Relaxed surfaces of Co2Be (I4/mcm)

Miller indices refer to the conventional cell with roughly a = 5.1 Å, c = 4.2 Å. A slab's termination, or an adsorbate's site, needn't be the most stable one. Unless it was free, the lattice is the bulk crystal's, which may come from another functional.

A (211) slab (12 Be and 24 Co atoms, net moment 30.3 μB), relaxed in PBEsol:
36
Lattice="4.187 0 0 1.0624 6.5311 0 0 0 25.0832" pbc="T T F"
Be 1.66 5.732 6.933
Co 3.729 2.871 7.379
Co 1.536 1.176 7.57
Co 3.694 5.331 7.637
Be 3.621 0.728 7.823
Co 1.584 3.75 7.852
Be 2.641 2.226 9.072
Co 1.622 5.823 9.161
Co 3.687 4.122 9.511
Co 0.527 1.865 9.58
Co 2.564 0.191 9.798
Be 1.589 3.762 10.038
Be 4.747 5.27 11.04
Co 2.692 2.287 11.239
Co 0.532 0.617 11.472
Co 2.643 4.891 11.6
Co 4.665 3.219 11.851
Be 2.626 0.247 12.022
Be 1.582 1.739 13.061
Co 4.792 5.299 13.232
Co 2.627 3.627 13.483
Co 3.676 1.369 13.611
Co 2.578 6.231 13.844
Be 4.71 3.247 14.044
Be 3.681 4.755 15.045
Co 1.643 1.796 15.285
Co 3.681 0.121 15.503
Co 1.583 4.395 15.572
Co 3.649 2.695 15.922
Be 2.629 6.291 16.011
Co 3.687 4.768 17.231
Be 0.587 1.258 17.26
Co 1.577 3.186 17.446
Co 2.672 0.811 17.514
Co 1.541 5.647 17.704
Be 3.61 2.785 18.15

A (112) slab (12 Be and 24 Co atoms, net moment 30.7 μB), relaxed in PBEsol:
36
Lattice="4.187 0 0 0 7.2581 0 0 0 24.2009" pbc="T T F"
Co 1.695 1.815 7.252
Be 0.473 3.654 7.385
Be 0.473 7.233 7.385
Co 2.571 4.284 7.727
Co 2.571 6.603 7.727
Co 3.698 1.815 8.2
Co 0.558 5.444 8.69
Co 1.576 0.663 9.388
Co 1.576 2.966 9.388
Be 3.704 3.646 9.384
Be 3.704 7.242 9.384
Co 2.531 5.444 9.926
Co 3.744 1.815 10.643
Be 2.629 3.633 11.195
Co 0.525 4.314 11.197
Co 0.525 6.574 11.197
Be 2.629 7.255 11.195
Co 1.521 1.815 11.761
Co 2.687 5.444 12.44
Be 1.579 0.004 13.006
Co 3.683 0.685 13.004
Co 3.683 2.944 13.004
Be 1.579 3.625 13.006
Co 0.463 5.444 13.558
Co 1.677 1.815 14.275
Be 0.504 0.017 14.817
Be 0.504 3.612 14.817
Co 2.632 4.292 14.813
Co 2.632 6.595 14.813
Co 3.65 1.815 15.511
Co 0.51 5.444 16.001
Co 1.637 0.655 16.474
Co 1.637 2.974 16.474
Be 3.735 0.025 16.816
Be 3.735 3.604 16.816
Co 2.512 5.444 16.949

A (332) slab (20 Be and 40 Co atoms, net moment 50.8 μB), relaxed in PBEsol:
60
Lattice="7.2401 0 0 0 7.2581 0 0 0 23.5722" pbc="T T F"
Be 6.415 0.059 6.966
Be 6.415 3.57 6.966
Co 2.618 4.321 7.247
Co 5.124 5.444 7.197
Co 2.618 6.566 7.247
Co 0.339 5.444 7.266
Be 4.513 0.148 7.948
Be 4.513 3.481 7.948
Co 0.899 0.664 8.149
Co 3.102 1.815 8.061
Co 0.899 2.965 8.149
Co 5.859 1.815 8.216
Co 6.307 4.282 9.118
Co 6.307 6.605 9.118
Be 2.746 0.014 9.217
Be 2.746 3.615 9.217
Co 1.492 5.444 9.167
Co 3.953 5.444 9.18
Be 0.902 0.006 10.225
Co 4.55 0.679 10.184
Co 6.91 1.815 10.2
Co 4.55 2.95 10.184
Be 0.902 3.623 10.225
Co 2.162 1.815 10.298
Co 5.085 5.444 11.156
Be 6.334 3.637 11.272
Co 2.72 4.309 11.265
Co 0.329 5.444 11.322
Co 2.72 6.578 11.265
Be 6.334 7.25 11.272
Co 3.297 1.815 12.25
Be 4.533 0.008 12.3
Co 0.906 0.68 12.307
Co 0.906 2.949 12.307
Be 4.533 3.621 12.3
Co 5.781 1.815 12.417
Be 2.724 3.635 13.347
Co 1.464 5.444 13.274
Be 2.724 7.252 13.347
Co 6.316 4.308 13.388
Co 3.956 5.444 13.372
Co 6.316 6.579 13.388
Co 2.134 1.815 14.405
Co 6.914 1.815 14.392
Be 0.88 3.643 14.355
Be 0.88 7.244 14.355
Co 4.559 0.653 14.454
Co 4.559 2.976 14.454
Co 2.727 4.293 15.424
Co 5.007 5.444 15.357
Co 2.727 6.595 15.424
Co 0.524 5.444 15.511
Be 6.353 3.777 15.624
Be 6.353 7.11 15.624
Co 1.008 0.692 16.326
Co 3.287 1.815 16.306
Co 1.008 2.937 16.326
Co 5.742 1.815 16.375
Be 4.451 3.688 16.606
Be 4.451 7.199 16.606

A (110) slab (6 Be and 12 Co atoms, net moment 15.6 μB), relaxed in PBEsol with the first 6 atoms held:
18
Lattice="4.1766 0 0 2.0883 3.6291 0 0 0 23.7735" pbc="T T F"
Co 2.088 0.681 10.639
Co 2.088 2.948 10.639
Co 4.177 1.815 11.773
Be 1.044 0 12.454
Be 3.132 0 12.454
Co 2.088 1.815 13.134
Co 4.177 0.664 7.116
Co 4.177 2.965 7.116
Co 2.088 1.815 7.914
Be 1.044 0 8.849
Be 3.132 0 8.849
Co 4.177 1.815 9.485
Co 4.177 0.662 14.287
Co 4.177 2.968 14.287
Co 2.088 1.815 15.387
Be 1.044 0 16.162
Be 3.132 0 16.162
Co 4.177 1.815 16.493

A (101) slab (8 Be and 16 Co atoms, net moment 20.5 μB), relaxed in PBEsol:
24
Lattice="4.187 0 0 1.0415 4.0554 0 0 0 25.9658" pbc="T T F"
Be 0.471 0.443 7.156
Co 3.6 3.744 7.191
Co 1.64 2.262 7.676
Co 3.632 1.746 8.611
Be 4.755 3.647 8.942
Co 1.581 0.217 9.218
Co 1.572 2.233 10.265
Be 3.664 2.844 10.547
Co 3.732 0.663 10.858
Co 1.511 0.16 11.867
Be 2.631 2.035 12.177
Co 4.723 2.647 12.472
Co 3.672 0.617 13.493
Be 1.577 1.229 13.789
Co 2.697 3.104 14.099
Co 4.663 2.601 15.108
Be 0.544 0.42 15.419
Co 2.636 1.031 15.7
Co 2.627 3.047 16.748
Be 4.682 3.673 17.024
Co 0.576 1.518 17.355
Co 2.568 1.001 18.29
Be 3.737 2.82 18.81
Co 1.649 3.575 18.775

A (001) slab (10 Be and 20 Co atoms, net moment 25.9 μB), relaxed in PBEsol with the first 12 atoms held:
30
Lattice="5.1323 0 0 0 5.1323 0 0 0 23.4173" pbc="T T F"
Co 3.368 0.802 10.142
Co 0.802 1.764 10.142
Co 4.331 3.368 10.142
Co 1.764 4.331 10.142
Be 0 0 11.187
Be 2.566 2.566 11.187
Co 1.764 0.802 12.231
Co 4.331 1.764 12.231
Co 0.802 3.368 12.231
Co 3.368 4.331 12.231
Be 0 0 13.275
Be 2.566 2.566 13.275
Be 0 0 6.995
Be 2.566 2.566 6.995
Co 1.744 0.822 8.082
Co 4.31 1.744 8.082
Co 0.822 3.388 8.082
Co 3.388 4.31 8.082
Be 0 0 9.08
Be 2.566 2.566 9.08
Co 3.367 0.801 14.331
Co 0.801 1.765 14.331
Co 4.331 3.367 14.331
Co 1.765 4.331 14.331
Be 0 0 15.397
Be 2.566 2.566 15.397
Co 1.757 0.809 16.302
Co 4.323 1.757 16.302
Co 0.809 3.375 16.302
Co 3.375 4.323 16.302

A (111) slab (32 Be and 64 Co atoms, net moment 81.3 μB), relaxed in PBEsol:
96
Lattice="7.2581 0 0 0 11.0659 0 0 0 24.9776" pbc="T T F"
Co 4.307 1.354 7.237
Co 6.58 1.354 7.237
Be 3.646 10.299 7.528
Be 7.241 10.299 7.528
Be 0.06 4.661 7.568
Be 3.569 4.661 7.568
Co 5.444 3.511 7.682
Co 1.815 9.133 7.752
Co 1.815 0.542 7.898
Co 5.444 5.923 8.027
Co 0.681 2.767 8.442
Co 2.949 2.767 8.442
Co 4.302 8.332 8.438
Co 6.586 8.332 8.438
Co 5.444 10.618 8.755
Co 1.815 4.985 8.907
Be 0.124 6.337 8.881
Be 3.505 6.337 8.881
Be 0.007 0.747 9.111
Be 3.622 0.747 9.111
Co 5.444 1.984 9.327
Co 1.815 7.562 9.319
Co 4.285 4.373 9.723
Co 6.602 4.373 9.723
Co 0.66 9.865 9.736
Co 2.969 9.865 9.736
Co 5.444 6.662 10.214
Co 1.815 1.12 10.297
Be 3.648 7.871 10.425
Be 7.239 7.871 10.425
Be 0.007 2.361 10.467
Be 3.622 2.361 10.467
Co 5.444 9.155 10.538
Co 1.815 3.583 10.655
Co 4.31 0.389 11.135
Co 6.577 0.389 11.135
Co 0.675 5.911 11.079
Co 2.954 5.911 11.079
Co 1.815 8.235 11.63
Co 5.444 2.716 11.656
Be 3.634 3.94 11.82
Be 7.253 3.94 11.82
Be 3.635 9.471 11.79
Be 7.252 9.471 11.79
Co 5.444 5.18 11.944
Co 1.815 10.695 11.999
Co 0.681 1.966 12.513
Co 2.948 1.966 12.513
Co 4.31 7.492 12.465
Co 6.577 7.492 12.465
Co 1.815 4.278 13.034
Co 5.444 9.829 12.978
Be 0.005 5.518 13.158
Be 3.624 5.518 13.158
Be 0.006 11.053 13.187
Be 3.623 11.053 13.187
Co 5.444 1.223 13.347
Co 1.815 6.742 13.321
Co 0.681 9.069 13.842
Co 2.948 9.069 13.842
Co 4.304 3.547 13.898
Co 6.583 3.547 13.898
Co 5.444 5.875 14.323
Co 1.815 0.303 14.439
Be 3.636 7.097 14.51
Be 7.251 7.097 14.51
Be 0.019 1.587 14.552
Be 3.61 1.587 14.552
Co 5.444 8.338 14.681
Co 1.815 2.796 14.764
Co 4.29 10.659 15.242
Co 6.598 10.659 15.242
Co 0.656 5.085 15.254
Co 2.973 5.085 15.254
Co 5.444 1.896 15.659
Co 1.815 7.474 15.65
Be 3.636 8.711 15.866
Be 7.251 8.711 15.866
Be 3.753 3.121 16.096
Be 7.134 3.121 16.096
Co 5.444 4.473 16.071
Co 1.815 9.906 16.223
Co 0.673 1.126 16.539
Co 2.956 1.126 16.539
Co 4.31 6.691 16.536
Co 6.578 6.691 16.536
Co 1.815 3.535 16.951
Co 5.444 8.916 17.079
Co 5.444 0.326 17.225
Co 1.815 5.947 17.296
Be 3.689 4.797 17.409
Be 7.198 4.797 17.409
Be 0.017 10.225 17.45
Be 3.612 10.225 17.45
Co 0.678 8.104 17.74
Co 2.951 8.104 17.74

A (310) slab (14 Be and 28 Co atoms, net moment 35.9 μB), relaxed in PBEsol:
42
Lattice="4.1766 0 0 2.0883 8.1148 0 0 0 24.3667" pbc="T T F"
Be 1.063 3.269 7.185
Be 3.113 3.269 7.185
Co 2.088 5.301 7.219
Co 2.088 7.87 7.205
Co 2.088 1.295 7.624
Co 4.177 6.782 7.656
Co 4.177 4.661 8.541
Co 4.177 1.99 8.597
Be 1.041 0.038 9.032
Be 3.136 0.038 9.032
Co 2.088 3.485 9.15
Co 2.088 6.224 9.207
Co 2.088 1.479 10.259
Co 4.177 6.803 10.422
Be 3.142 4.857 10.528
Be 5.211 4.857 10.528
Co 4.177 2.929 10.702
Co 4.177 0.181 10.927
Co 2.088 3.539 11.927
Co 2.088 6.265 11.898
Be 1.039 1.623 12.183
Be 3.138 1.623 12.183
Co 4.177 7.821 12.44
Co 4.177 5.095 12.468
Co 4.177 3.065 13.44
Co 4.177 0.317 13.665
Be 3.123 6.504 13.839
Be 5.23 6.504 13.839
Co 2.088 4.558 13.945
Co 2.088 1.767 14.107
Co 4.177 5.136 15.16
Co 4.177 7.875 15.217
Be 1.041 3.207 15.334
Be 3.136 3.207 15.334
Co 4.177 1.256 15.769
Co 2.088 6.7 15.826
Co 2.088 1.951 16.743
Co 2.088 4.579 16.711
Co 4.177 6.06 17.147
Co 4.177 3.491 17.162
Be 3.152 8.092 17.182
Be 5.201 8.092 17.182

A (312) slab (16 Be and 32 Co atoms, net moment 40.8 μB), relaxed in PBEsol:
48
Lattice="4.187 0 0 0.0209 10.2517 0 0 0 23.9519" pbc="T T F"
Co 2.553 2.554 7.221
Co 0.567 4.069 7.311
Be 0.46 1.824 7.376
Be 2.704 7.004 7.391
Co 2.617 4.896 7.948
Co 0.552 6.475 8.017
Co 3.642 8.831 8.344
Co 1.661 0.315 8.427
Be 1.542 8.357 8.53
Be 3.699 3.164 8.871
Co 3.64 1.033 9.153
Co 1.582 2.711 9.291
Co 0.543 4.947 9.644
Co 2.667 6.688 9.602
Be 0.573 9.603 10.019
Be 2.637 4.493 10.102
Co 0.499 7.445 10.387
Co 2.638 9.131 10.465
Co 1.571 1.107 10.887
Co 3.741 2.808 10.991
Be 3.662 0.639 11.312
Be 1.604 5.766 11.369
Co 1.522 3.606 11.778
Co 3.685 5.266 11.868
Co 2.627 7.542 12.084
Co 0.602 9.203 12.174
Be 2.629 1.918 12.64
Be 0.521 7.042 12.583
Co 2.571 10 12.961
Co 0.533 1.45 13.065
Co 3.674 3.677 13.487
Co 1.626 5.363 13.565
Be 1.552 3.205 13.933
Be 3.675 8.316 13.85
Co 3.644 6.12 14.35
Co 1.582 7.861 14.308
Co 0.543 10.098 14.661
Co 2.65 1.523 14.799
Be 2.613 9.644 15.08
Be 0.583 4.452 15.422
Co 0.443 2.241 15.525
Co 2.669 3.977 15.608
Co 1.573 6.334 15.935
Co 3.695 7.912 16.004
Be 1.644 0.733 16.576
Be 3.608 5.804 16.561
Co 1.558 8.74 16.641
Co 3.738 0.002 16.731

A (321) slab (16 Be and 32 Co atoms, net moment 40.6 μB), relaxed in PBEsol with the first 18 atoms held:
48
Lattice="4.187 0 0 -1.0207 9.7505 0 0 0 24.6723" pbc="T T F"
Co -0.51 5.297 10.884
Be 0.542 7.231 10.926
Co 3.736 2.67 11.052
Co 1.514 3.72 11.473
Co 1.573 1.093 11.641
Be -0.5 8.911 11.599
Co 1.594 8.657 12.231
Be 3.666 0.84 12.273
Co 1.652 6.03 12.399
Co -0.569 7.08 12.82
Be 2.625 2.52 12.947
Co 3.677 4.453 12.988
Co 0.531 2.267 13.579
Be 1.583 4.2 13.62
Co -0.431 9.39 13.747
Co 2.555 0.689 14.168
Be 0.542 5.88 14.294
Co 1.594 7.813 14.336
Co 0.624 2.395 7.214
Co 2.629 3.375 7.548
Be 0.597 8.514 7.484
Co 2.567 0.802 7.726
Be 0.463 0.424 8.079
Co 2.627 8.247 8.262
Co 2.654 5.727 8.408
Co 0.53 4.241 8.754
Co 0.504 6.762 8.777
Be 3.688 2.188 8.969
Co 1.567 1.952 9.523
Be 2.629 3.889 9.595
Co 0.581 9.057 9.655
Co 3.599 0.336 10.099
Be 1.568 5.533 10.263
Co 2.637 7.462 10.342
Co 2.626 5.646 14.848
Be -0.525 7.573 14.904
Co 2.653 2.983 15.123
Co 0.493 4.06 15.534
Co 0.537 1.441 15.696
Be 2.688 9.276 15.741
Co 0.58 8.882 16.153
Be 2.573 1.118 16.432
Co 0.535 6.365 16.401
Co 2.577 7.32 16.702
Co 2.607 4.866 16.93
Be 1.574 2.885 17.131
Co 3.674 2.814 17.321
Be 0.521 4.688 17.735
